Relaxed surfaces of Hf8ON2 (C2/m)

Miller indices refer to the conventional cell with roughly a = 10.1 Å, b = 7.6 Å, c = 4.8 Å, beta = 91.1°. A slab's termination, or an adsorbate's site, needn't be the most stable one. Unless it was free, the lattice is the bulk crystal's, which may come from another functional.

A (001) slab with H added as an adsorbate (1 H, 32 Hf, 8 N and 4 O atoms), relaxed in r2SCAN with the first 23 atoms held:
45
Lattice="6.3022 0 0 -2.7884 12.1047 0 0 0 24.6534" pbc="T T F"
O -2.706 12.055 6.46
Hf -0.244 1.759 7.385
N 4.899 3.617 7.444
Hf 0.439 4.821 7.434
Hf 1.522 7.845 7.442
N 0.307 9.644 7.449
Hf 2.159 10.883 7.366
Hf -0.987 11.421 7.446
Hf 3.666 5.404 7.551
Hf 3.032 2.397 7.695
Hf -1.54 8.384 7.692
Hf 4.348 0.541 9.832
Hf 1.255 1.111 9.813
Hf -0.22 6.596 9.847
Hf 3.628 10.227 9.828
N 3.055 2.338 9.88
Hf 4.965 3.6 9.933
Hf 1.889 4.178 9.857
Hf 2.998 7.18 9.854
N -1.502 8.396 9.898
Hf 0.394 9.645 9.918
O 1.671 5.997 11.093
O 3.446 12.045 11.06
Hf 2.947 2.322 12.216
Hf -1.57 8.376 12.231
Hf -0.267 1.766 12.302
N 4.85 3.597 12.272
Hf 0.335 4.842 12.338
Hf 3.544 5.387 12.31
Hf 1.504 7.825 12.333
N 0.319 9.654 12.264
Hf 2.115 10.884 12.314
Hf -0.974 11.443 12.29
Hf 4.857 3.557 14.449
Hf 0.328 9.664 14.455
Hf 4.291 0.544 14.639
Hf 1.185 1.065 14.719
N 3.007 2.287 14.676
Hf -0.184 6.613 14.71
N -1.506 8.38 14.69
Hf 3.593 10.175 14.708
Hf 1.825 4.14 14.758
Hf 2.976 7.103 14.786
O 1.521 5.952 15.691
H 3.233 12 15.681

A (001) slab with H added as an adsorbate (1 H, 32 Hf, 8 N and 4 O atoms), relaxed in r2SCAN with the first 23 atoms held:
45
Lattice="6.3022 0 0 -2.7884 12.1047 0 0 0 24.6534" pbc="T T F"
O -2.706 12.055 6.46
Hf -0.244 1.759 7.385
N 4.899 3.617 7.444
Hf 0.439 4.821 7.434
Hf 1.522 7.845 7.442
N 0.307 9.644 7.449
Hf 2.159 10.883 7.366
Hf -0.987 11.421 7.446
Hf 3.666 5.404 7.551
Hf 3.032 2.397 7.695
Hf -1.54 8.384 7.692
Hf 4.348 0.541 9.832
Hf 1.255 1.111 9.813
Hf -0.22 6.596 9.847
Hf 3.628 10.227 9.828
N 3.055 2.338 9.88
Hf 4.965 3.6 9.933
Hf 1.889 4.178 9.857
Hf 2.998 7.18 9.854
N -1.502 8.396 9.898
Hf 0.394 9.645 9.918
O 1.671 5.997 11.093
O 3.446 12.045 11.06
Hf 2.937 2.334 12.217
Hf -1.564 8.376 12.238
Hf -0.28 1.755 12.297
N 4.853 3.592 12.286
Hf 0.348 4.833 12.35
Hf 3.551 5.386 12.311
Hf 1.5 7.823 12.336
N 0.307 9.646 12.268
Hf 2.105 10.87 12.283
Hf -0.971 11.443 12.292
Hf 4.873 3.539 14.467
Hf 0.35 9.689 14.48
Hf 4.255 0.492 14.627
Hf 1.18 1.094 14.717
N 3.017 2.283 14.704
Hf -0.173 6.631 14.719
N -1.499 8.406 14.695
Hf 3.525 10.16 14.713
Hf 1.846 4.152 14.775
Hf 2.992 7.103 14.78
O 1.531 5.964 15.7
H 1.718 10.783 15.662

A (001) slab with OH added as an adsorbate (1 H, 32 Hf, 8 N and 5 O atoms), relaxed in r2SCAN with the first 23 atoms held:
46
Lattice="6.3022 0 0 -2.7884 12.1047 0 0 0 24.6534" pbc="T T F"
O -2.706 12.055 6.46
Hf -0.244 1.759 7.385
N 4.899 3.617 7.444
Hf 0.439 4.821 7.434
Hf 1.522 7.845 7.442
N 0.307 9.644 7.449
Hf 2.159 10.883 7.366
Hf -0.987 11.421 7.446
Hf 3.666 5.404 7.551
Hf 3.032 2.397 7.695
Hf -1.54 8.384 7.692
Hf 4.348 0.541 9.832
Hf 1.255 1.111 9.813
Hf -0.22 6.596 9.847
Hf 3.628 10.227 9.828
N 3.055 2.338 9.88
Hf 4.965 3.6 9.933
Hf 1.889 4.178 9.857
Hf 2.998 7.18 9.854
N -1.502 8.396 9.898
Hf 0.394 9.645 9.918
O 1.671 5.997 11.093
O 3.446 12.045 11.06
Hf 2.96 2.314 12.211
Hf -1.57 8.36 12.225
Hf -0.255 1.768 12.321
N 4.851 3.597 12.265
Hf 0.332 4.846 12.333
Hf 3.54 5.384 12.297
Hf 1.512 7.831 12.332
N 0.314 9.659 12.257
Hf 2.098 10.903 12.32
Hf -0.997 11.436 12.31
Hf 4.85 3.584 14.437
Hf 0.318 9.649 14.439
Hf 4.299 0.558 14.658
Hf 1.245 1.06 14.731
N 3.027 2.298 14.652
Hf -0.179 6.604 14.707
N -1.506 8.353 14.678
Hf 3.582 10.115 14.702
Hf 1.809 4.122 14.756
Hf 2.979 7.062 14.786
O 1.516 5.93 15.697
O 3.275 11.975 15.861
H 3.247 11.973 16.825

A (001) slab with OH added as an adsorbate (1 H, 32 Hf, 8 N and 5 O atoms), relaxed in r2SCAN with the first 23 atoms held:
46
Lattice="6.3022 0 0 -2.7884 12.1047 0 0 0 24.6534" pbc="T T F"
O -2.706 12.055 6.46
Hf -0.244 1.759 7.385
N 4.899 3.617 7.444
Hf 0.439 4.821 7.434
Hf 1.522 7.845 7.442
N 0.307 9.644 7.449
Hf 2.159 10.883 7.366
Hf -0.987 11.421 7.446
Hf 3.666 5.404 7.551
Hf 3.032 2.397 7.695
Hf -1.54 8.384 7.692
Hf 4.348 0.541 9.832
Hf 1.255 1.111 9.813
Hf -0.22 6.596 9.847
Hf 3.628 10.227 9.828
N 3.055 2.338 9.88
Hf 4.965 3.6 9.933
Hf 1.889 4.178 9.857
Hf 2.998 7.18 9.854
N -1.502 8.396 9.898
Hf 0.394 9.645 9.918
O 1.671 5.997 11.093
O 3.446 12.045 11.06
Hf 2.947 2.345 12.217
Hf -1.585 8.4 12.236
N 0.316 9.642 12.241
Hf -0.278 1.755 12.31
N 4.842 3.598 12.306
Hf 3.568 5.405 12.323
Hf 1.492 7.814 12.326
Hf 2.119 10.858 12.288
Hf -0.963 11.446 12.305
Hf 0.365 4.813 12.355
Hf 0.346 9.673 14.445
Hf 4.949 3.492 14.496
Hf 4.195 0.497 14.552
N 3.032 2.308 14.688
Hf -0.188 6.651 14.679
N -1.491 8.414 14.712
Hf 3.587 10.209 14.722
Hf 1.14 1.139 14.769
Hf 1.897 4.202 14.777
Hf 2.964 7.183 14.791
O 1.503 6.005 15.701
O 0.353 2.991 15.895
H 0.306 2.972 16.859

A (001) slab (32 Hf, 8 N and 4 O atoms), relaxed in r2SCAN with the first 23 atoms held:
44
Lattice="6.3022 0 0 -2.7884 12.1047 0 0 0 24.6534" pbc="T T F"
O -2.706 12.055 6.46
Hf -0.244 1.759 7.385
N 4.899 3.617 7.444
Hf 0.439 4.821 7.434
Hf 1.522 7.845 7.442
N 0.307 9.644 7.449
Hf 2.159 10.883 7.366
Hf -0.987 11.421 7.446
Hf 3.666 5.404 7.551
Hf 3.032 2.397 7.695
Hf -1.54 8.384 7.692
Hf 4.348 0.541 9.832
Hf 1.255 1.111 9.813
Hf -0.22 6.596 9.847
Hf 3.628 10.227 9.828
N 3.055 2.338 9.88
Hf 4.965 3.6 9.933
Hf 1.889 4.178 9.857
Hf 2.998 7.18 9.854
N -1.502 8.396 9.898
Hf 0.394 9.645 9.918
O 1.671 5.997 11.093
O 3.446 12.045 11.06
Hf 2.941 2.335 12.22
Hf -1.578 8.396 12.236
Hf -0.285 1.759 12.297
N 4.85 3.599 12.275
Hf 0.347 4.828 12.341
Hf 3.555 5.395 12.321
Hf 1.491 7.816 12.327
N 0.316 9.647 12.256
Hf 2.116 10.865 12.3
Hf -0.969 11.446 12.306
Hf 4.874 3.54 14.458
Hf 0.353 9.662 14.462
Hf 4.243 0.533 14.605
Hf 1.166 1.113 14.72
N 3.007 2.318 14.712
Hf -0.193 6.622 14.709
N -1.491 8.397 14.706
Hf 3.592 10.193 14.712
Hf 1.846 4.175 14.77
Hf 2.962 7.154 14.787
O 1.523 5.984 15.695

A (001) slab (16 Hf, 4 N and 2 O atoms), relaxed in RPBE with the first 12 atoms held:
22
Lattice="6.3739 0 0 -1.7529 6.1282 0 0 0 23.598" pbc="T T F"
O 6.337 0.028 6.471
Hf 0.199 1.874 7.428
Hf -0.311 5.041 7.445
Hf 2.874 5.422 7.428
N 1.48 3.69 7.483
Hf 3.275 2.337 7.699
Hf 5.02 1.021 9.834
N 3.286 2.329 9.868
Hf 1.452 3.711 9.93
Hf 1.92 0.619 9.962
Hf 4.554 4.112 9.962
O -1.676 6.07 11.136
Hf 3.338 2.289 12.313
N 1.494 3.68 12.336
Hf 0.212 1.884 12.374
Hf -0.251 4.996 12.412
Hf 2.868 5.406 12.374
Hf 1.489 3.684 14.577
Hf 1.947 0.59 14.786
Hf 5.079 0.977 14.817
Hf 4.59 4.094 14.786
N 3.291 2.325 14.851

A (001) slab with CO added as an adsorbate (1 C, 16 Hf, 4 N and 3 O atoms), relaxed in RPBE with the first 12 atoms held:
24
Lattice="6.3739 0 0 -1.7529 6.1282 0 0 0 23.598" pbc="T T F"
O 6.337 0.028 6.471
Hf 0.199 1.874 7.428
Hf -0.311 5.041 7.445
Hf 2.874 5.422 7.428
N 1.48 3.69 7.483
Hf 3.275 2.337 7.699
Hf 5.02 1.021 9.834
N 3.286 2.329 9.868
Hf 1.452 3.711 9.93
Hf 1.92 0.619 9.962
Hf 4.554 4.112 9.962
O -1.676 6.07 11.136
Hf 0.284 1.802 12.326
Hf 3.421 2.425 12.296
N 1.462 3.662 12.356
Hf -0.402 4.848 12.428
Hf 2.773 5.485 12.453
Hf 1.464 3.57 14.542
Hf 2.177 0.512 14.805
C 2.429 5.507 14.812
N 3.345 2.43 14.851
Hf 5.288 1.277 14.954
Hf 4.398 4.412 14.956
O 0.468 0.092 15.87

A (001) slab with CO added as an adsorbate (1 C, 16 Hf, 4 N and 3 O atoms), relaxed in RPBE with the first 16 atoms held:
24
Lattice="6.3739 0 0 -1.7529 6.1282 0 0 0 23.598" pbc="T T F"
Hf 1.938 0.591 6.29
Hf 5.085 0.972 6.325
N 3.293 2.323 6.26
Hf 4.585 4.103 6.29
Hf 1.483 3.688 6.492
N 1.489 3.684 8.694
Hf -0.246 4.992 8.66
Hf 0.221 1.901 8.788
Hf 3.322 2.301 8.756
Hf 2.854 5.393 8.788
O -1.676 6.07 9.962
Hf 1.92 0.619 11.136
Hf 4.554 4.112 11.136
N 3.286 2.329 11.23
Hf 1.452 3.711 11.168
Hf 5.02 1.021 11.264
Hf 3.285 2.428 13.447
N 1.396 3.629 13.52
Hf 2.62 5.467 13.642
Hf 0.356 1.586 13.75
Hf -0.524 4.667 13.723
C 2.371 0.427 13.788
O 4.323 5.88 14.669
O 2.158 1.376 14.922

A (001) slab (16 Hf, 4 N and 2 O atoms), relaxed in RPBE with the first 16 atoms held:
22
Lattice="6.3739 0 0 -1.7529 6.1282 0 0 0 23.598" pbc="T T F"
Hf 1.938 0.591 6.29
Hf 5.085 0.972 6.325
N 3.293 2.323 6.26
Hf 4.585 4.103 6.29
Hf 1.483 3.688 6.492
N 1.489 3.684 8.694
Hf -0.246 4.992 8.66
Hf 0.221 1.901 8.788
Hf 3.322 2.301 8.756
Hf 2.854 5.393 8.788
O -1.676 6.07 9.962
Hf 1.92 0.619 11.136
Hf 4.554 4.112 11.136
N 3.286 2.329 11.23
Hf 1.452 3.711 11.168
Hf 5.02 1.021 11.264
Hf 3.277 2.336 13.398
N 1.483 3.688 13.622
Hf 0.201 1.871 13.674
Hf -0.313 5.034 13.656
Hf 2.874 5.42 13.671
O 6.337 0.022 14.632

A (001) slab with N added as an adsorbate (32 Hf, 9 N and 4 O atoms), relaxed in r2SCAN with the first 23 atoms held:
45
Lattice="6.3022 0 0 -2.7884 12.1047 0 0 0 24.6534" pbc="T T F"
O -2.706 12.055 6.46
Hf -0.244 1.759 7.385
N 4.899 3.617 7.444
Hf 0.439 4.821 7.434
Hf 1.522 7.845 7.442
N 0.307 9.644 7.449
Hf 2.159 10.883 7.366
Hf -0.987 11.421 7.446
Hf 3.666 5.404 7.551
Hf 3.032 2.397 7.695
Hf -1.54 8.384 7.692
Hf 4.348 0.541 9.832
Hf 1.255 1.111 9.813
Hf -0.22 6.596 9.847
Hf 3.628 10.227 9.828
N 3.055 2.338 9.88
Hf 4.965 3.6 9.933
Hf 1.889 4.178 9.857
Hf 2.998 7.18 9.854
N -1.502 8.396 9.898
Hf 0.394 9.645 9.918
O 1.671 5.997 11.093
O 3.446 12.045 11.06
Hf 2.917 2.372 12.204
Hf -1.598 8.429 12.227
Hf -0.326 1.743 12.274
N 4.844 3.598 12.275
Hf 0.367 4.792 12.349
Hf 3.577 5.412 12.34
Hf 1.466 7.784 12.317
N 0.339 9.643 12.271
Hf 2.189 10.808 12.311
Hf -0.926 11.474 12.341
Hf 4.868 3.502 14.473
Hf 0.393 9.613 14.464
Hf 4.051 0.498 14.566
Hf 1.091 1.252 14.732
N 2.963 2.356 14.735
Hf -0.241 6.612 14.7
N -1.489 8.439 14.71
Hf 3.748 10.305 14.738
Hf 1.873 4.258 14.781
Hf 2.896 7.277 14.808
N -0.687 11.461 14.782
O 1.509 6.046 15.701

A (001) slab with F added as an adsorbate (1 F, 32 Hf, 8 N and 4 O atoms), relaxed in r2SCAN with the first 23 atoms held:
45
Lattice="6.3022 0 0 -2.7884 12.1047 0 0 0 24.6534" pbc="T T F"
O -2.706 12.055 6.46
Hf -0.244 1.759 7.385
N 4.899 3.617 7.444
Hf 0.439 4.821 7.434
Hf 1.522 7.845 7.442
N 0.307 9.644 7.449
Hf 2.159 10.883 7.366
Hf -0.987 11.421 7.446
Hf 3.666 5.404 7.551
Hf 3.032 2.397 7.695
Hf -1.54 8.384 7.692
Hf 4.348 0.541 9.832
Hf 1.255 1.111 9.813
Hf -0.22 6.596 9.847
Hf 3.628 10.227 9.828
N 3.055 2.338 9.88
Hf 4.965 3.6 9.933
Hf 1.889 4.178 9.857
Hf 2.998 7.18 9.854
N -1.502 8.396 9.898
Hf 0.394 9.645 9.918
O 1.671 5.997 11.093
O 3.446 12.045 11.06
Hf 2.958 2.315 12.211
Hf -1.573 8.365 12.226
Hf -0.258 1.767 12.32
N 4.853 3.597 12.265
Hf 0.333 4.845 12.332
Hf 3.542 5.385 12.296
Hf 1.509 7.83 12.331
N 0.315 9.66 12.26
Hf 2.099 10.904 12.32
Hf -0.999 11.437 12.31
Hf 4.85 3.585 14.436
Hf 0.322 9.652 14.44
N 3.026 2.294 14.649
Hf 4.305 0.563 14.657
Hf 1.246 1.063 14.724
Hf -0.18 6.608 14.704
N -1.509 8.362 14.674
Hf 3.591 10.125 14.709
Hf 1.814 4.126 14.753
Hf 2.977 7.071 14.781
O 1.519 5.934 15.693
F 3.278 11.985 15.835

A (001) slab with H added as an adsorbate (1 H, 32 Hf, 8 N and 4 O atoms), relaxed in r2SCAN with the first 33 atoms held:
45
Lattice="6.3022 0 0 -2.7884 12.1047 0 0 0 24.6534" pbc="T T F"
O -2.706 12.055 6.46
Hf -0.244 1.759 7.385
N 4.899 3.617 7.444
Hf 0.439 4.821 7.434
Hf 1.522 7.845 7.442
N 0.307 9.644 7.449
Hf 2.159 10.883 7.366
Hf -0.987 11.421 7.446
Hf 3.666 5.404 7.551
Hf 3.032 2.397 7.695
Hf -1.54 8.384 7.692
Hf 4.348 0.541 9.832
Hf 1.255 1.111 9.813
Hf -0.22 6.596 9.847
Hf 3.628 10.227 9.828
N 3.055 2.338 9.88
Hf 4.965 3.6 9.933
Hf 1.889 4.178 9.857
Hf 2.998 7.18 9.854
N -1.502 8.396 9.898
Hf 0.394 9.645 9.918
O 1.671 5.997 11.093
O 3.446 12.045 11.06
Hf 2.941 2.337 12.22
Hf -1.579 8.397 12.236
Hf -0.286 1.759 12.296
N 4.85 3.599 12.273
Hf 0.349 4.826 12.34
Hf 3.557 5.396 12.321
Hf 1.49 7.814 12.325
N 0.317 9.645 12.256
Hf 2.119 10.862 12.3
Hf -0.965 11.446 12.306
Hf 4.864 3.546 14.453
Hf 0.334 9.659 14.453
Hf 4.27 0.541 14.622
Hf 1.166 1.1 14.722
N 3.004 2.299 14.681
Hf -0.197 6.616 14.705
N -1.508 8.391 14.693
Hf 3.603 10.199 14.711
Hf 1.836 4.162 14.768
Hf 2.957 7.14 14.789
O 1.516 5.974 15.694
H 3.216 12.019 15.674

A (001) slab with H added as an adsorbate (1 H, 32 Hf, 8 N and 4 O atoms), relaxed in r2SCAN with the first 33 atoms held:
45
Lattice="6.3022 0 0 -2.7884 12.1047 0 0 0 24.6534" pbc="T T F"
O -2.706 12.055 6.46
Hf -0.244 1.759 7.385
N 4.899 3.617 7.444
Hf 0.439 4.821 7.434
Hf 1.522 7.845 7.442
N 0.307 9.644 7.449
Hf 2.159 10.883 7.366
Hf -0.987 11.421 7.446
Hf 3.666 5.404 7.551
Hf 3.032 2.397 7.695
Hf -1.54 8.384 7.692
Hf 4.348 0.541 9.832
Hf 1.255 1.111 9.813
Hf -0.22 6.596 9.847
Hf 3.628 10.227 9.828
N 3.055 2.338 9.88
Hf 4.965 3.6 9.933
Hf 1.889 4.178 9.857
Hf 2.998 7.18 9.854
N -1.502 8.396 9.898
Hf 0.394 9.645 9.918
O 1.671 5.997 11.093
O 3.446 12.045 11.06
Hf 2.941 2.337 12.22
Hf -1.579 8.397 12.236
Hf -0.286 1.759 12.296
N 4.85 3.599 12.273
Hf 0.349 4.826 12.34
Hf 3.557 5.396 12.321
Hf 1.49 7.814 12.325
N 0.317 9.645 12.256
Hf 2.119 10.862 12.3
Hf -0.965 11.446 12.306
Hf 4.878 3.536 14.463
Hf 0.359 9.679 14.479
Hf 4.24 0.497 14.627
Hf 1.16 1.131 14.722
N 3.013 2.296 14.708
Hf -0.19 6.632 14.71
N -1.5 8.415 14.701
Hf 3.537 10.182 14.732
Hf 1.851 4.173 14.768
Hf 2.968 7.139 14.779
O 1.522 5.98 15.693
H 1.71 10.79 15.665

A (001) slab with N added as an adsorbate (32 Hf, 9 N and 4 O atoms), relaxed in r2SCAN with the first 33 atoms held:
45
Lattice="6.3022 0 0 -2.7884 12.1047 0 0 0 24.6534" pbc="T T F"
O -2.706 12.055 6.46
Hf -0.244 1.759 7.385
N 4.899 3.617 7.444
Hf 0.439 4.821 7.434
Hf 1.522 7.845 7.442
N 0.307 9.644 7.449
Hf 2.159 10.883 7.366
Hf -0.987 11.421 7.446
Hf 3.666 5.404 7.551
Hf 3.032 2.397 7.695
Hf -1.54 8.384 7.692
Hf 4.348 0.541 9.832
Hf 1.255 1.111 9.813
Hf -0.22 6.596 9.847
Hf 3.628 10.227 9.828
N 3.055 2.338 9.88
Hf 4.965 3.6 9.933
Hf 1.889 4.178 9.857
Hf 2.998 7.18 9.854
N -1.502 8.396 9.898
Hf 0.394 9.645 9.918
O 1.671 5.997 11.093
O 3.446 12.045 11.06
Hf 2.941 2.337 12.22
Hf -1.579 8.397 12.236
Hf -0.286 1.759 12.296
N 4.85 3.599 12.273
Hf 0.349 4.826 12.34
Hf 3.557 5.396 12.321
Hf 1.49 7.814 12.325
N 0.317 9.645 12.256
Hf 2.119 10.862 12.3
Hf -0.965 11.446 12.306
Hf 4.861 3.514 14.469
Hf 0.38 9.613 14.463
Hf 4.044 0.49 14.572
N 2.954 2.341 14.731
Hf -0.226 6.609 14.709
N -1.495 8.422 14.698
Hf 3.72 10.277 14.706
Hf 1.085 1.222 14.753
Hf 1.856 4.233 14.764
Hf 2.916 7.232 14.806
N -0.713 11.442 14.782
O 1.513 6.019 15.702

A (001) slab with H added as an adsorbate (1 H, 32 Hf, 8 N and 4 O atoms), relaxed in RPBE with the first 33 atoms held:
45
Lattice="6.3739 0 0 -2.8682 12.2563 0 0 0 24.7723" pbc="T T F"
O -2.784 12.213 6.461
Hf -0.257 1.783 7.406
N 4.938 3.66 7.439
Hf 0.424 4.881 7.446
N 0.265 9.767 7.446
Hf 2.134 11.019 7.38
Hf 1.5 7.951 7.464
Hf -1.048 11.561 7.472
Hf 3.693 5.469 7.584
Hf 3.064 2.433 7.72
Hf -1.59 8.499 7.716
Hf 4.391 0.551 9.861
Hf 1.27 1.118 9.858
N 3.084 2.367 9.934
Hf 1.894 4.223 9.899
Hf -0.254 6.68 9.873
Hf 3.007 7.265 9.898
Hf 3.628 10.347 9.87
Hf 5.008 3.646 9.98
N -1.552 8.501 9.951
Hf 0.36 9.766 9.965
O 3.438 12.197 11.118
O 1.667 6.072 11.154
Hf 2.966 2.367 12.292
N 4.89 3.646 12.338
Hf -1.628 8.503 12.307
N 0.283 9.768 12.321
Hf -0.295 1.79 12.373
Hf 0.329 4.895 12.414
Hf 3.583 5.462 12.411
Hf 1.478 7.922 12.402
Hf 2.098 11.004 12.374
Hf -1.015 11.589 12.4
Hf 4.899 3.586 14.546
Hf 0.297 9.772 14.547
Hf 4.314 0.55 14.708
Hf 1.177 1.114 14.833
N 3.034 2.33 14.805
Hf -0.224 6.7 14.798
N -1.555 8.494 14.813
Hf 3.612 10.325 14.81
Hf 1.845 4.212 14.864
Hf 2.968 7.232 14.892
O 1.508 6.043 15.811
H 3.198 12.166 15.789

A (001) slab with H added as an adsorbate (1 H, 32 Hf, 8 N and 4 O atoms), relaxed in RPBE with the first 33 atoms held:
45
Lattice="6.3739 0 0 -2.8682 12.2563 0 0 0 24.7723" pbc="T T F"
O -2.784 12.213 6.461
Hf -0.257 1.783 7.406
N 4.938 3.66 7.439
Hf 0.424 4.881 7.446
N 0.265 9.767 7.446
Hf 2.134 11.019 7.38
Hf 1.5 7.951 7.464
Hf -1.048 11.561 7.472
Hf 3.693 5.469 7.584
Hf 3.064 2.433 7.72
Hf -1.59 8.499 7.716
Hf 4.391 0.551 9.861
Hf 1.27 1.118 9.858
N 3.084 2.367 9.934
Hf 1.894 4.223 9.899
Hf -0.254 6.68 9.873
Hf 3.007 7.265 9.898
Hf 3.628 10.347 9.87
Hf 5.008 3.646 9.98
N -1.552 8.501 9.951
Hf 0.36 9.766 9.965
O 3.438 12.197 11.118
O 1.667 6.072 11.154
Hf 2.966 2.367 12.292
N 4.89 3.646 12.338
Hf -1.628 8.503 12.307
N 0.283 9.768 12.321
Hf -0.295 1.79 12.373
Hf 0.329 4.895 12.414
Hf 3.583 5.462 12.411
Hf 1.478 7.922 12.402
Hf 2.098 11.004 12.374
Hf -1.015 11.589 12.4
Hf 4.912 3.575 14.557
Hf 0.329 9.795 14.575
Hf 4.283 0.505 14.718
Hf 1.175 1.147 14.831
N 3.043 2.327 14.831
Hf -0.215 6.719 14.802
N -1.543 8.52 14.821
Hf 3.551 10.304 14.828
Hf 1.861 4.225 14.865
Hf 2.98 7.231 14.884
O 1.515 6.051 15.81
H 1.691 10.925 15.775

A (001) slab with OH added as an adsorbate (1 H, 32 Hf, 8 N and 5 O atoms), relaxed in RPBE with the first 33 atoms held:
46
Lattice="6.3739 0 0 -2.8682 12.2563 0 0 0 24.7723" pbc="T T F"
O -2.784 12.213 6.461
Hf -0.257 1.783 7.406
N 4.938 3.66 7.439
Hf 0.424 4.881 7.446
N 0.265 9.767 7.446
Hf 2.134 11.019 7.38
Hf 1.5 7.951 7.464
Hf -1.048 11.561 7.472
Hf 3.693 5.469 7.584
Hf 3.064 2.433 7.72
Hf -1.59 8.499 7.716
Hf 4.391 0.551 9.861
Hf 1.27 1.118 9.858
N 3.084 2.367 9.934
Hf 1.894 4.223 9.899
Hf -0.254 6.68 9.873
Hf 3.007 7.265 9.898
Hf 3.628 10.347 9.87
Hf 5.008 3.646 9.98
N -1.552 8.501 9.951
Hf 0.36 9.766 9.965
O 3.438 12.197 11.118
O 1.667 6.072 11.154
Hf 2.966 2.367 12.292
N 4.89 3.646 12.338
Hf -1.628 8.503 12.307
N 0.283 9.768 12.321
Hf -0.295 1.79 12.373
Hf 0.329 4.895 12.414
Hf 3.583 5.462 12.411
Hf 1.478 7.922 12.402
Hf 2.098 11.004 12.374
Hf -1.015 11.589 12.4
Hf 4.899 3.604 14.537
Hf 0.295 9.756 14.535
Hf 4.308 0.562 14.718
Hf 1.225 1.138 14.832
N 3.046 2.344 14.776
Hf -0.23 6.692 14.795
N -1.557 8.475 14.799
Hf 3.609 10.273 14.807
Hf 1.839 4.215 14.869
Hf 2.957 7.214 14.895
O 1.496 6.039 15.821
O 3.246 12.154 15.981
H 3.193 12.152 16.951

A (001) slab with OH added as an adsorbate (1 H, 32 Hf, 8 N and 5 O atoms), relaxed in RPBE with the first 33 atoms held:
46
Lattice="6.3739 0 0 -2.8682 12.2563 0 0 0 24.7723" pbc="T T F"
O -2.784 12.213 6.461
Hf -0.257 1.783 7.406
N 4.938 3.66 7.439
Hf 0.424 4.881 7.446
N 0.265 9.767 7.446
Hf 2.134 11.019 7.38
Hf 1.5 7.951 7.464
Hf -1.048 11.561 7.472
Hf 3.693 5.469 7.584
Hf 3.064 2.433 7.72
Hf -1.59 8.499 7.716
Hf 4.391 0.551 9.861
Hf 1.27 1.118 9.858
N 3.084 2.367 9.934
Hf 1.894 4.223 9.899
Hf -0.254 6.68 9.873
Hf 3.007 7.265 9.898
Hf 3.628 10.347 9.87
Hf 5.008 3.646 9.98
N -1.552 8.501 9.951
Hf 0.36 9.766 9.965
O 3.438 12.197 11.118
O 1.667 6.072 11.154
Hf 2.966 2.367 12.292
N 4.89 3.646 12.338
Hf -1.628 8.503 12.307
N 0.283 9.768 12.321
Hf -0.295 1.79 12.373
Hf 0.329 4.895 12.414
Hf 3.583 5.462 12.411
Hf 1.478 7.922 12.402
Hf 2.098 11.004 12.374
Hf -1.015 11.589 12.4
Hf 0.312 9.786 14.548
Hf 4.232 0.512 14.644
Hf 4.974 3.537 14.571
N 3.05 2.339 14.807
Hf -0.212 6.738 14.772
N -1.534 8.515 14.833
Hf 3.595 10.322 14.824
Hf 1.146 1.144 14.869
Hf 1.897 4.249 14.862
Hf 2.976 7.265 14.89
O 1.496 6.072 15.814
O 0.318 3.029 16.016
H 0.273 3.02 16.988

A (001) slab (32 Hf, 8 N and 4 O atoms), relaxed in RPBE with the first 33 atoms held:
44
Lattice="6.3739 0 0 -2.8682 12.2563 0 0 0 24.7723" pbc="T T F"
O -2.784 12.213 6.461
Hf -0.257 1.783 7.406
N 4.938 3.66 7.439
Hf 0.424 4.881 7.446
N 0.265 9.767 7.446
Hf 2.134 11.019 7.38
Hf 1.5 7.951 7.464
Hf -1.048 11.561 7.472
Hf 3.693 5.469 7.584
Hf 3.064 2.433 7.72
Hf -1.59 8.499 7.716
Hf 4.391 0.551 9.861
Hf 1.27 1.118 9.858
N 3.084 2.367 9.934
Hf 1.894 4.223 9.899
Hf -0.254 6.68 9.873
Hf 3.007 7.265 9.898
Hf 3.628 10.347 9.87
Hf 5.008 3.646 9.98
N -1.552 8.501 9.951
Hf 0.36 9.766 9.965
O 3.438 12.197 11.118
O 1.667 6.072 11.154
Hf 2.966 2.367 12.292
N 4.89 3.646 12.338
Hf -1.628 8.503 12.307
N 0.283 9.768 12.321
Hf -0.295 1.79 12.373
Hf 0.329 4.895 12.414
Hf 3.583 5.462 12.411
Hf 1.478 7.922 12.402
Hf 2.098 11.004 12.374
Hf -1.015 11.589 12.4
Hf 4.91 3.581 14.552
Hf 0.323 9.772 14.557
Hf 4.282 0.542 14.688
Hf 1.175 1.136 14.828
N 3.035 2.35 14.834
Hf -0.225 6.708 14.797
N -1.537 8.502 14.825
Hf 3.606 10.318 14.81
Hf 1.858 4.23 14.866
Hf 2.968 7.249 14.891
O 1.509 6.056 15.81

A (001) slab with S added as an adsorbate (32 Hf, 8 N, 4 O and 1 S atoms), relaxed in r2SCAN with the first 23 atoms held:
45
Lattice="6.3022 0 0 -2.7884 12.1047 0 0 0 24.6534" pbc="T T F"
O -2.706 12.055 6.46
Hf -0.244 1.759 7.385
N 4.899 3.617 7.444
Hf 0.439 4.821 7.434
Hf 1.522 7.845 7.442
N 0.307 9.644 7.449
Hf 2.159 10.883 7.366
Hf -0.987 11.421 7.446
Hf 3.666 5.404 7.551
Hf 3.032 2.397 7.695
Hf -1.54 8.384 7.692
Hf 4.348 0.541 9.832
Hf 1.255 1.111 9.813
Hf -0.22 6.596 9.847
Hf 3.628 10.227 9.828
N 3.055 2.338 9.88
Hf 4.965 3.6 9.933
Hf 1.889 4.178 9.857
Hf 2.998 7.18 9.854
N -1.502 8.396 9.898
Hf 0.394 9.645 9.918
O 1.671 5.997 11.093
O 3.446 12.045 11.06
Hf 2.94 2.35 12.213
Hf -1.592 8.391 12.223
Hf -0.287 1.75 12.299
N 4.857 3.598 12.262
Hf 0.36 4.818 12.332
Hf 3.564 5.402 12.31
Hf 1.49 7.816 12.31
N 0.315 9.65 12.252
Hf 2.113 10.881 12.321
Hf -0.973 11.458 12.34
Hf 4.888 3.559 14.429
Hf 0.342 9.61 14.416
Hf 4.226 0.573 14.631
N 3.016 2.356 14.686
Hf -0.212 6.606 14.696
N -1.508 8.37 14.687
Hf 3.597 10.155 14.746
Hf 1.144 1.238 14.781
Hf 1.861 4.215 14.763
Hf 2.934 7.153 14.776
O 1.501 6.003 15.704
S 3.175 12.029 16.368
